Relaxed structures: amorphous SiO2/HfO2 with an oxide layer of 50% Nb and 50% Te

Each slab has the added oxide between SiO2 below and HfO2 above. Learned potentials melted, quenched and relaxed it. DFT then relaxed only its middle, for up to 12 steps.

A slab (Hf24Nb4O114Si24Te4), relaxed in r2SCAN:
170
Lattice="10.5 0 0 0 10.5 0 0 0 30" pbc="T T F"
O 0.493 5.216 5.218
O 2.573 7.153 5.406
O 10.473 7.84 5.661
O 10.097 2.412 5.821
Si 1.056 6.641 5.843
O 5.292 7.533 5.925
O 3.752 9.564 5.958
O 7.954 8.522 6.071
Si 0.107 3.94 6.21
O 7.368 5.939 6.285
Si 3.743 7.962 6.258
O 5.491 1.182 6.424
Si 6.806 7.455 6.541
O 10.063 10.273 6.548
Si 9.496 8.738 6.613
O 2.925 1.389 6.697
Si 4.159 0.345 6.85
Si 9.605 1.288 6.93
O 1.523 3.655 6.914
O 8.011 1.134 6.958
O 6.892 3.44 7.078
O 9.396 4.462 7.147
Si 7.82 4.749 7.311
Si 6.64 1.864 7.355
O 1.114 6.364 7.435
Si 2.595 2.684 7.587
O 3.295 7.754 7.822
O 3.906 3.559 7.906
O 6.683 7.696 8.153
O 9.544 8.254 8.174
O 10.08 1.79 8.424
O 5.128 5.672 8.374
O 4.412 10.347 8.386
Si 2.109 6.927 8.567
O 7.615 5.301 8.829
O 6.284 1.548 8.921
O 2.072 2.208 9.023
Si 4.027 4.717 9.027
Si 6.416 6.373 9.037
O 2.726 5.63 9.326
Si 5.247 0.491 9.612
Si 0.583 2.294 9.625
O 1.249 7.856 9.568
Si 10.116 7.831 9.652
O 0.282 3.854 9.984
O 9.727 6.317 10.146
O 5.947 9.721 10.321
O 4.548 4.071 10.386
O 6.228 6.946 10.522
O 4.365 1.374 10.676
O 9.58 8.915 10.723
Si 9.918 4.886 10.897
O 0.571 1.397 10.982
O 8.566 4.024 11.23
Si 6.081 8.393 11.243
Si 4.895 2.81 11.31
O 6.486 2.509 11.382
O 8.407 0.544 11.885
Si 8.772 9.444 12.032
Nb 8.184 2.442 12.222
O 4.784 8.296 12.174
O 7.385 8.622 12.15
O 0.061 5.16 12.352
Si 0.78 1.644 12.607
O 4.459 3.2 12.794
O 2.065 2.529 12.913
O 9.934 2.467 13.013
O 9.53 9.108 13.411
O 0.935 0.288 13.491
Te 5.419 0.665 13.684
Si 4.32 8.274 13.72
O 7.279 2.891 13.845
O 2.936 7.519 13.838
Si 0.065 5.172 13.968
O 4.118 9.862 14.158
Nb 3.156 3.329 14.323
O 0.379 6.646 14.495
Si 10.395 9.997 14.478
O 1.394 4.432 14.57
O 9.183 4.642 14.7
O 5.519 7.777 14.71
O 4.535 1.84 14.826
O 6.762 0.248 14.852
O 3.779 4.969 14.87
O 9.449 0.543 15.22
Hf 2.279 6.37 15.294
Te 7.576 3.941 15.423
O 0.585 9.001 15.623
O 2.687 2.61 16.085
Hf 7.942 0.427 16.528
O 8.147 2.57 16.473
O 3.562 7.431 16.524
Nb 5.36 7.799 16.647
Te 9.921 7.832 16.728
Te 3.871 1.363 16.991
O 1.105 6.596 17.042
O 6.326 6.335 17.106
O 6.242 9.513 17.06
O 5.356 2.507 17.193
O 9.006 9.422 17.266
O 2.702 1.626 18.549
O 7.595 0.884 18.571
O 10.208 7.651 18.685
O 10.455 1.35 18.769
O 2.248 4.308 18.84
O 7.507 4.383 18.824
O 4.952 7.971 18.792
O 10.301 4.268 18.903
O 5.045 0.783 18.997
O 5.036 4.46 18.977
Hf 0.981 5.97 19.035
O 7.481 7.877 19.043
Hf 6.272 2.696 19.12
Hf 6.405 6.102 19.244
Hf 6.389 9.645 19.193
Nb 1.09 2.718 19.317
O 2.592 6.402 20.15
O 2.644 9.657 20.195
Hf 9.114 0.847 20.301
Hf 3.614 0.866 20.415
Hf 8.867 4.341 20.397
Hf 3.683 4.466 20.367
Hf 9.01 7.991 20.402
Hf 3.737 8.053 20.435
O 7.831 2.544 20.527
O 7.828 9.775 20.587
O 7.859 6.092 20.683
O 2.424 2.623 20.757
O 5.029 2.686 20.789
O 10.39 6.165 20.784
O 10.362 2.678 20.89
O 5.057 6.19 20.86
O 5.135 9.618 20.89
O 10.261 9.66 20.855
O 3.933 0.917 22.509
O 9.184 0.914 22.505
O 3.933 4.421 22.511
O 9.185 4.416 22.501
O 3.933 7.917 22.512
O 9.182 7.915 22.502
O 1.213 0.914 22.709
O 6.463 0.913 22.695
O 1.214 4.412 22.705
O 6.463 4.414 22.696
O 1.213 7.915 22.707
O 6.46 7.911 22.703
Hf 0.1 2.663 22.99
Hf 5.348 2.663 22.986
Hf 0.101 6.164 22.987
Hf 5.346 6.161 22.994
Hf 0.1 9.663 22.99
Hf 5.348 9.664 22.989
Hf 2.687 0.914 24.097
Hf 7.934 0.911 24.087
Hf 2.686 4.413 24.098
Hf 7.936 4.411 24.086
Hf 2.686 7.914 24.099
Hf 7.937 7.91 24.088
O 1.541 2.664 24.522
O 3.983 2.667 24.463
O 6.79 2.661 24.51
O 9.232 2.666 24.461
O 1.54 6.164 24.518
O 3.983 6.164 24.473
O 6.791 6.159 24.516
O 9.232 6.161 24.458
O 1.542 9.664 24.521
O 3.985 9.666 24.467
O 6.792 9.665 24.511
O 9.232 9.66 24.461

A slab (Hf24Nb4O114Si24Te4), relaxed in r2SCAN:
170
Lattice="10.5 0 0 0 10.5 0 0 0 30" pbc="T T F"
O 1.396 0.926 5.319
O 4.021 1.155 5.361
O 2.792 8.955 5.366
O 6.609 2.054 5.514
O 0.823 3.657 5.624
Si 2.76 0.124 5.779
O 9.337 1.757 5.766
O 4.261 6.503 5.816
O 4.731 3.863 5.889
Si 0.438 2.083 6.009
Si 5.057 2.26 6.047
O 1.676 6.366 6.213
Si 2.963 7.455 6.197
O 9.622 5.495 6.426
Si 7.914 2.068 6.519
Si 0.707 5.04 6.563
Si 5.08 5.308 6.614
O 6.716 5.609 6.627
O 8.079 3.522 7.224
Si 8.201 5.135 7.196
O 2.84 0.066 7.398
O 0.707 1.94 7.591
O 7.493 1.018 7.71
O 5.08 1.998 7.66
O 3.342 8.028 7.674
O 5.368 9.921 7.973
O 1.086 4.467 8.075
O 4.499 5.243 8.143
Si 3.788 9.513 8.167
Si 6.01 0.874 8.389
O 8.447 5.785 8.653
Si 0.792 3.009 8.794
O 9.867 2.852 9.569
Si 4.522 5.636 9.701
O 3.308 9.532 9.686
O 9.69 7.909 9.841
O 1.922 2.504 9.87
O 4.608 7.225 9.868
O 6.126 1.048 9.968
O 9.921 0.177 10.069
Si 8.753 6.565 10.066
O 5.873 4.97 10.33
O 3.229 5.153 10.584
Si 9.696 1.678 10.675
Si 4.006 8.47 10.677
Si 9.904 9.22 10.812
O 7.462 7.196 10.899
O 9.425 5.553 11.194
O 5.285 9.276 11.22
Si 6.681 1.519 11.393
O 8.257 1.811 11.367
Si 1.939 2.051 11.46
O 0.718 9.047 11.708
O 0.319 1.987 11.83
O 5.903 2.851 11.805
O 8.624 9.319 11.832
O 2.554 0.638 11.926
Si 6.023 4.453 11.855
O 3.055 8.123 11.893
Si 3.181 4.774 12.179
O 2.661 3.245 12.282
Si 7.766 8.028 12.295
O 6.343 0.539 12.636
O 7.373 4.808 12.623
O 4.724 4.934 12.69
Si 8.849 5.49 12.752
Si 5.475 9.669 12.758
Nb 2.08 9.463 12.981
O 2.312 5.672 13.185
O 8.64 7.038 13.223
O 6.53 8.502 13.234
O 4.157 9.755 13.677
O 9.657 4.785 13.936
O 0.76 0.037 13.95
O 1.921 8.012 14.28
Te 10.05 1.44 14.407
Si 2.252 6.456 14.607
Te 5.478 2.238 14.664
O 0.707 2.73 15.092
O 5.565 4.027 15.241
O 7.117 1.607 15.304
O 1.163 5.71 15.589
O 3.526 6.239 15.63
Te 5.24 8.084 15.736
O 2.107 0.525 16.032
O 8.044 4.101 16.02
Nb 9.845 4.941 15.953
O 5.856 9.875 16.038
O 4.459 1.673 16.108
O 9.676 1.032 16.237
O 8.611 9.117 16.368
O 3.65 8.683 16.589
Hf 7.705 0.271 16.794
O 9.298 6.447 16.767
Nb 3.687 0.108 16.889
Te 6.499 4.703 16.89
Hf 1.195 1.983 17.142
O 2.471 3.453 17.229
O 10.22 3.751 17.407
Hf 2.626 5.357 17.357
O 5.989 7.496 17.359
O 5.602 3.258 17.75
Hf 9.274 8.279 18.032
O 5.015 0.051 18.446
O 2.616 0.656 18.391
O 8.003 1.553 18.382
O 1.163 6.071 18.415
O 0.072 9.55 18.64
O 7.567 4.574 18.733
O 7.621 9.517 18.688
O 4.031 5.411 18.802
O 0.388 1.933 18.997
Hf 9.147 3.06 19.146
Hf 5.726 8.633 19.059
Nb 5.06 3.363 19.608
O 3.867 8.456 19.622
O 9.048 7.015 19.681
O 3.641 2.321 20.042
Hf 0.255 0.3 20.242
Hf 3.807 0.282 20.172
Hf 7.559 0.54 20.303
O 6.273 2.173 20.259
O 6.036 7.104 20.265
Hf 7.581 5.831 20.358
Hf 0.634 6.036 20.36
Hf 3.68 6.559 20.509
O 9.126 1.799 20.686
O 9.303 4.575 20.709
O 5.659 4.68 20.85
O 2.198 4.852 20.801
O 1.916 7.392 20.8
O 5.764 9.959 20.8
O 9.116 9.786 20.88
O 2.066 10.17 20.858
O 0.426 0.583 22.476
O 3.936 0.583 22.478
O 7.425 0.584 22.479
O 0.43 5.835 22.476
O 3.934 5.832 22.477
O 7.428 5.834 22.477
O 0.43 3.304 22.665
O 3.932 3.302 22.667
O 7.434 3.304 22.669
O 0.426 8.555 22.679
O 3.929 8.554 22.676
O 7.424 8.553 22.677
Hf 2.182 4.417 22.954
Hf 5.682 4.42 22.954
Hf 9.181 4.418 22.955
Hf 2.178 9.665 22.96
Hf 5.677 9.67 22.965
Hf 9.174 9.667 22.962
Hf 0.428 1.831 24.059
Hf 3.93 1.831 24.061
Hf 7.43 1.832 24.062
Hf 0.426 7.077 24.065
Hf 3.928 7.078 24.065
Hf 7.424 7.078 24.066
O 2.178 0.532 24.432
O 5.678 0.535 24.441
O 9.175 0.532 24.435
O 2.178 5.778 24.431
O 5.679 5.78 24.436
O 9.178 5.78 24.433
O 2.179 2.973 24.478
O 5.681 2.978 24.48
O 9.182 2.976 24.485
O 2.178 8.221 24.488
O 5.675 8.225 24.494
O 9.174 8.222 24.489

A slab (Hf24Nb4O114Si24Te4), relaxed in r2SCAN:
170
Lattice="10.5 0 0 0 10.5 0 0 0 30" pbc="T T F"
O 1.267 0.123 5.293
O 0.49 7.967 5.397
O 6.557 0.323 5.487
O 2.345 2.781 5.465
O 9.202 10.196 5.534
O 3.813 0.568 5.605
O 9.549 5.747 5.785
Si 2.338 1.19 5.922
O 1.743 5.409 5.95
O 5.148 8.707 5.894
Si 0.176 9.542 5.865
O 7.135 4.186 6.111
Si 5.132 10.328 6.15
O 4.388 4.452 6.178
Si 0.481 6.482 6.183
O 7.004 6.656 6.206
Si 2.765 4.144 6.32
Si 7.849 10.387 6.418
Si 8.097 5.47 6.486
Si 6.256 7.944 6.825
Si 5.749 4.013 7.001
O 7.51 8.94 7.089
O 1.971 1.234 7.506
O 0.181 9.492 7.479
O 5.652 2.505 7.555
O 7.8 0.941 7.679
O 5.297 0.058 7.776
O 0.517 6.892 7.757
O 2.685 3.723 7.89
O 8.501 5.274 8.062
O 5.387 7.601 8.156
Si 6.307 1.23 8.327
O 5.978 4.854 8.392
Si 0.326 8.301 8.547
Si 2.272 2.344 8.635
Si 5.34 6.222 9.1
O 9.418 8.439 9.341
O 3.571 1.967 9.534
O 0.991 2.307 9.598
O 0.049 4.684 9.577
Si 8.966 5.026 9.572
O 3.817 5.905 9.602
O 1.513 8.471 9.631
O 6.138 1.409 9.907
O 8.201 3.802 10.339
O 6.176 6.534 10.45
Si 0.742 3.591 10.541
Si 4.685 1.615 10.636
O 8.859 6.29 10.563
Si 9.08 7.858 10.803
O 2.211 4.128 10.945
Si 3.086 5.489 10.997
Si 1.475 8.101 11.216
O 4.293 0.229 11.32
O 2.041 6.62 11.443
O 7.704 8.428 11.437
Si 6.391 7.491 11.742
O 10.414 8.159 11.718
O 4.821 2.741 11.77
O 10.292 3.166 11.774
Si 8.668 3.422 11.87
O 5.037 8.342 11.988
O 2.424 9.096 12.044
O 4.199 5.25 12.151
Si 3.969 9.519 12.297
O 7.885 2.147 12.459
O 8.489 4.711 12.817
Si 4.613 3.866 12.9
O 6.719 6.706 13.12
O 6.027 4.045 13.686
O 8.824 0.14 13.791
O 4.053 10.005 13.836
Si 7.933 1.492 13.964
O 3.478 3.463 13.973
Te 7.314 5.307 14.248
Te 0.07 10.023 14.367
O 6.435 1.07 14.48
O 8.564 2.557 14.99
O 0.518 1.053 15.348
Nb 5.211 10.357 15.284
O 5.72 5.931 15.515
O 1.916 8.872 15.518
O 6.048 8.711 15.633
Nb 2.71 3.912 15.705
O 9.811 9.119 15.809
O 2.321 5.615 16.072
O 0.933 3.483 16.249
O 10.383 6.653 16.314
Hf 9.709 2.067 16.585
O 4.306 0.337 16.702
Te 5.966 7.211 16.85
Nb 0.899 8.623 16.951
O 8.512 0.594 17.078
O 3.756 3.458 17.066
O 7.78 7.101 17.108
O 9.286 3.985 17.292
Nb 0.433 5.261 17.251
O 1.629 7.246 18.101
O 1.628 9.952 18.077
O 9.733 8.84 18.7
O 9.848 1.897 18.823
O 1.725 4.862 18.78
O 2.037 2.015 18.901
O 4.397 5.444 18.913
O 9.851 5.704 18.925
Hf 8.442 0.208 19.015
O 4.559 1.888 18.958
O 7.314 2.031 19.023
O 7.268 5.374 19.038
O 4.121 8.863 18.981
O 7.115 8.965 18.952
Hf 3.292 0.306 19.104
Hf 3.401 3.568 19.18
Hf 8.383 7.222 19.184
Hf 8.519 3.683 19.259
Hf 3.305 7.058 19.298
Hf 0.736 1.928 20.415
Te 0.495 8.924 20.358
Hf 5.918 1.897 20.499
Hf 0.677 5.364 20.52
Hf 5.873 5.392 20.509
Hf 5.791 8.961 20.504
O 9.976 0.048 20.596
O 9.993 3.684 20.642
O 4.738 0.159 20.675
O 4.772 3.668 20.707
O 4.803 7.163 20.747
O 2.106 0.333 20.848
O 9.95 7.338 20.777
O 7.271 0.19 20.884
O 2.045 3.663 20.933
O 2.128 6.853 20.886
O 7.302 7.182 20.898
O 7.285 3.691 20.968
O 0.9 1.916 22.587
O 6.146 1.921 22.592
O 0.891 5.42 22.591
O 6.143 5.415 22.577
O 0.893 8.91 22.593
O 6.146 8.911 22.586
O 3.424 1.914 22.786
O 8.673 1.918 22.78
O 3.417 5.415 22.779
O 8.671 5.418 22.79
O 3.421 8.913 22.78
O 8.672 8.919 22.793
Hf 2.309 0.164 23.072
Hf 7.56 0.168 23.076
Hf 2.308 3.665 23.07
Hf 7.556 3.668 23.071
Hf 2.303 7.165 23.074
Hf 7.559 7.167 23.071
Hf 4.892 1.915 24.175
Hf 10.143 1.917 24.169
Hf 4.894 5.414 24.162
Hf 10.142 5.417 24.178
Hf 4.892 8.912 24.168
Hf 10.144 8.916 24.18
O 0.937 0.167 24.543
O 6.185 0.164 24.544
O 0.936 3.668 24.542
O 6.186 3.672 24.543
O 6.185 7.161 24.538
O 3.746 0.163 24.599
O 8.997 0.173 24.604
O 3.745 3.666 24.596
O 8.995 3.665 24.599
O 0.936 7.167 24.552
O 3.745 7.165 24.595
O 8.994 7.168 24.605

A slab (Hf24Nb4O114Si24Te4), relaxed in r2SCAN:
170
Lattice="10.5 0 0 0 10.5 0 0 0 30" pbc="T T F"
O 7.506 3.908 5.168
O 10.264 2.8 5.446
O 5.923 6.235 5.358
Si 6.281 4.722 5.929
Si 8.931 3.667 5.955
O 4.933 3.802 6.002
O 3.517 6.931 5.987
O 5.306 8.948 6
O 1.143 0.468 6.076
O 2.437 2.69 6.082
Si 5.055 7.336 6.224
O 4.754 1.205 6.294
O 9.44 5.187 6.264
Si 0.943 2.064 6.361
O 1.452 8.335 6.482
Si 3.985 2.627 6.631
O 1.377 5.684 6.807
Si 2.263 7.018 6.99
Si 4.836 10.209 6.958
Si 1.723 9.815 7.061
O 8.547 2.899 7.337
O 6.855 5.044 7.419
O 3.308 9.922 7.386
Si 10.419 5.594 7.486
O 5.298 7.05 7.811
O 0.447 2.175 7.931
O 3.798 2.827 8.235
O 10.167 6.987 8.262
O 5.816 10.239 8.264
Si 6.586 6.3 8.403
Si 9.658 3 8.516
O 7.691 7.498 8.468
O 1.031 9.946 8.482
O 2.628 7.058 8.571
O 10.247 4.505 8.668
Si 9.086 7.482 9.324
Si 5.245 9.854 9.749
O 8.961 2.46 9.838
Si 3.377 3.053 9.815
O 4.544 8.4 9.815
O 6.551 5.647 9.902
Si 3.073 7.736 9.995
O 9.645 8.857 9.96
Si 0.608 9.576 9.962
O 1.84 2.542 10.074
O 3.392 4.632 10.167
O 4.019 0.245 10.313
O 9.001 6.356 10.483
O 1.814 8.65 10.522
O 6.576 10.054 10.644
O 0.466 0.381 10.894
O 4.27 2.481 11.069
Si 7.648 5.719 11.112
Si 1.14 1.8 11.328
O 3.265 6.822 11.311
Si 8.83 2.718 11.428
O 8.072 4.191 11.656
Si 3.566 5.286 11.651
Si 3.961 0.936 11.813
O 7.948 1.496 12.041
O 10.382 2.654 11.964
Si 6.879 0.238 12.087
O 5.094 5.08 12.242
O 7.207 6.835 12.19
O 2.378 1.435 12.324
O 5.479 0.917 12.569
O 3.666 9.932 12.748
O 2.609 4.81 12.858
O 7.458 9.495 12.966
Te 5.667 3.64 13.372
Si 7.09 7.944 13.393
Te 2.072 9.554 13.619
O 5.563 7.972 13.925
Te 9.705 6.13 14.226
O 0.567 4.549 14.405
O 6.808 4.705 14.368
O 4.219 3.544 14.547
O 8.113 7.408 14.538
Nb 2.333 4.36 14.77
O 2.866 8.306 14.801
O 1.993 0.444 14.876
O 0.327 7.292 15.133
O 9.039 5.234 15.718
Nb 4.841 7.852 15.712
O 2.54 5.798 15.888
O 2.04 2.906 16.1
O 5.336 6.116 16.06
Nb 7.176 5.343 16.279
Hf 1.724 7.563 16.641
O 6.077 8.749 16.569
O 0.042 1.085 16.689
Te 1.968 1.175 16.772
O 3.484 8.452 17.152
O 0.439 9.091 17.206
O 8.287 9.803 17.171
O 7.112 3.824 17.264
Si 9.777 10.27 17.369
O 7.526 6.618 17.534
Hf 7.231 8.424 18.432
O 1.699 7.201 18.66
O 1.993 2.131 18.791
O 5.372 7.346 18.792
O 4.978 2.04 18.898
O 9.886 0.037 18.983
O 9.192 2.507 19.03
O 2.262 4.585 19.094
O 9.282 4.993 19.149
O 9.184 7.954 19.118
O 5.744 9.866 19.074
Hf 4.011 8.813 19.202
O 2.217 9.906 19.162
Hf 7.575 3.777 19.263
O 5.514 4.558 19.274
Nb 3.898 3.444 19.542
Hf 0.395 3.564 19.465
Hf 0.478 8.767 19.487
O 7.235 7.433 20.448
Hf 5.721 0.822 20.502
O 7.252 2.221 20.52
Hf 2.109 6.139 20.522
Hf 5.569 6.243 20.489
Hf 2.098 0.881 20.581
Hf 9.087 1.071 20.573
Hf 9.04 6.448 20.559
O 3.722 7.424 20.655
O 0.423 2.15 20.864
O 0.442 7.346 20.909
O 3.643 2.313 20.983
O 0.493 4.823 21.028
O 3.849 4.898 21.038
O 7.422 4.978 20.972
O 3.953 10.208 20.962
O 7.5 10.284 20.998
O 0.441 10.106 21.098
O 2.154 0.826 22.69
O 5.654 0.83 22.69
O 9.155 0.825 22.691
O 2.153 6.073 22.674
O 5.65 6.077 22.674
O 9.156 6.074 22.677
O 2.154 3.544 22.875
O 5.655 3.548 22.877
O 9.158 3.544 22.873
O 2.153 8.799 22.881
O 5.655 8.802 22.885
O 9.153 8.798 22.881
Hf 0.406 4.66 23.156
Hf 3.904 4.66 23.156
Hf 7.407 4.66 23.154
Hf 0.404 9.912 23.173
Hf 3.904 9.912 23.172
Hf 7.405 9.914 23.175
Hf 2.154 2.076 24.273
Hf 5.656 2.078 24.272
Hf 9.156 2.078 24.272
Hf 2.153 7.319 24.263
Hf 5.653 7.32 24.263
Hf 9.153 7.322 24.265
O 0.407 0.779 24.649
O 3.905 0.778 24.648
O 7.405 0.78 24.649
O 0.407 6.024 24.633
O 3.902 6.023 24.631
O 7.402 6.026 24.627
O 0.404 3.223 24.691
O 3.903 3.221 24.689
O 7.407 3.223 24.687
O 0.402 8.466 24.695
O 3.902 8.464 24.693
O 7.404 8.466 24.696

A slab (Hf24Nb4O114Si24Te4), relaxed in r2SCAN:
170
Lattice="10.5 0 0 0 10.5 0 0 0 30" pbc="T T F"
O 0.204 5.249 5.27
O 2.096 7.242 5.403
O 9.776 2.42 5.524
O 10 7.893 5.625
O 7.37 8.236 5.608
O 7.091 1.838 5.67
O 4.869 7.239 5.739
O 8.949 10.359 5.734
Si 0.604 6.722 5.89
Si 10.411 3.842 6.106
Si 8.625 1.405 6.156
Si 3.409 7.758 6.248
Si 8.78 8.806 6.207
O 4.255 3.054 6.275
O 3.461 9.398 6.272
Si 6.324 7.329 6.46
Si 5.748 2.313 6.558
O 7.015 5.874 6.65
O 1.421 3.504 6.689
O 9.135 4.276 7.019
O 5.224 0.851 7.079
Si 2.862 2.906 7.196
Si 3.783 0.12 7.303
O 2.651 1.291 7.266
O 6.499 3.457 7.429
Si 7.624 4.631 7.474
O 0.657 6.54 7.508
O 3.221 7.095 7.726
O 8.755 1.414 7.799
O 6.136 8.044 7.924
O 8.639 8.682 7.855
Si 1.826 6.92 8.549
O 3.176 3.6 8.655
Si 7.291 8.768 8.814
O 3.758 9.966 8.764
O 7.843 4.937 9.037
O 7.026 10.352 9.062
Si 8.14 1.048 9.257
O 1.874 5.653 9.511
O 1.751 8.203 9.545
O 7.331 2.349 9.779
Si 2.336 4.171 9.931
O 7.271 7.931 10.173
O 0.933 3.461 10.289
Si 7.644 3.869 10.262
Te 4.176 0.54 10.383
O 9.258 0.596 10.373
O 2.679 1.491 10.544
Si 2.592 8.296 10.945
O 8.988 3.85 11.107
O 3.466 6.967 11.214
O 6.453 4.284 11.281
O 3.212 4.363 11.294
O 3.681 9.444 11.267
Si 10.482 3.535 11.583
O 9.367 7.838 11.588
Si 7.758 7.822 11.697
Si 9.526 0.815 11.993
O 1.471 8.486 12.069
Si 3.455 5.692 12.194
O 0.011 2.063 12.281
O 7.307 6.469 12.446
O 7.158 9.07 12.536
O 8.07 1.254 12.578
O 0.295 4.767 12.571
Si 6.388 5.158 12.637
Si 10.48 8.415 12.602
O 10.025 9.982 12.815
O 4.874 5.57 12.939
O 5.12 0.599 13.03
O 2.394 5.954 13.387
Nb 6.76 0.205 13.468
Si 0.823 5.771 13.721
O 0.075 7.25 13.771
O 6.871 4.366 13.987
O 6.845 1.775 15.015
O 0.649 5.037 15.133
O 6.892 9.865 15.201
O 2.492 0.619 15.303
Nb 6.983 3.501 15.667
Te 3.716 9.741 15.753
O 8.741 4.146 15.963
Te 7.128 7.706 16.198
O 10.422 0.05 16.421
O 5.275 3.878 16.418
O 5.342 7.98 16.507
O 4.932 0.459 16.626
O 0.367 2.719 16.648
Nb 1.281 0.994 16.839
Te 10.406 4.511 16.84
Nb 6.792 0.465 16.875
O 7.521 2.2 17.305
O 2.996 2.586 17.314
Si 3.889 3.948 17.316
O 3.102 5.351 17.284
O 7.565 6.22 17.29
O 2.64 9.58 17.288
O 7.742 9.267 17.356
O 9.383 4.078 18.825
O 6.536 0.423 18.875
O 1.322 0.86 18.857
O 4.284 3.887 18.934
O 1.513 7.562 19.114
O 4.012 7.642 19.091
O 9.257 7.644 19.106
O 9.089 0.622 19.179
O 1.635 4.128 19.231
O 6.896 4.165 19.218
O 3.856 0.58 19.262
Hf 2.792 5.955 19.261
O 6.759 7.648 19.321
Hf 8.112 2.454 19.373
Hf 7.979 5.964 19.365
Hf 2.871 9.266 19.405
Hf 2.86 2.351 19.488
Hf 8.088 9.302 19.506
Hf 0.1 0.644 20.619
Hf 0.207 4.161 20.634
Hf 0.154 7.587 20.613
Hf 5.363 0.576 20.656
Hf 5.487 4.095 20.654
O 4.254 5.755 20.717
Hf 5.341 7.557 20.677
O 9.55 2.458 20.834
O 9.509 5.812 20.778
O 4.303 2.4 20.948
O 4.285 9.315 20.937
O 9.566 9.364 20.933
O 6.836 2.263 20.992
O 1.56 9.466 20.973
O 1.555 2.277 21.085
O 1.546 5.9 21.084
O 6.781 5.857 21.114
O 6.82 9.488 21.11
O 0.416 0.618 22.756
O 5.665 0.617 22.757
O 0.416 4.117 22.753
O 5.665 4.118 22.758
O 0.415 7.623 22.755
O 5.666 7.616 22.754
O 2.944 0.622 22.95
O 2.943 7.623 22.947
O 8.194 0.615 22.955
O 2.944 4.12 22.952
O 8.192 4.114 22.952
O 8.193 7.618 22.953
Hf 1.83 2.371 23.238
Hf 7.078 2.364 23.241
Hf 1.829 5.872 23.235
Hf 7.079 5.866 23.24
Hf 1.827 9.372 23.236
Hf 7.079 9.367 23.241
Hf 4.413 0.618 24.341
Hf 9.667 0.616 24.343
Hf 4.415 4.119 24.343
Hf 9.666 4.116 24.339
Hf 4.413 7.62 24.338
Hf 9.666 7.619 24.341
O 0.461 2.37 24.711
O 5.71 2.367 24.715
O 0.462 5.871 24.708
O 5.712 5.871 24.714
O 0.457 9.372 24.711
O 5.704 9.367 24.709
O 3.268 2.371 24.767
O 8.519 2.367 24.768
O 3.269 5.872 24.762
O 8.521 5.866 24.764
O 3.263 9.371 24.766
O 8.514 9.368 24.774
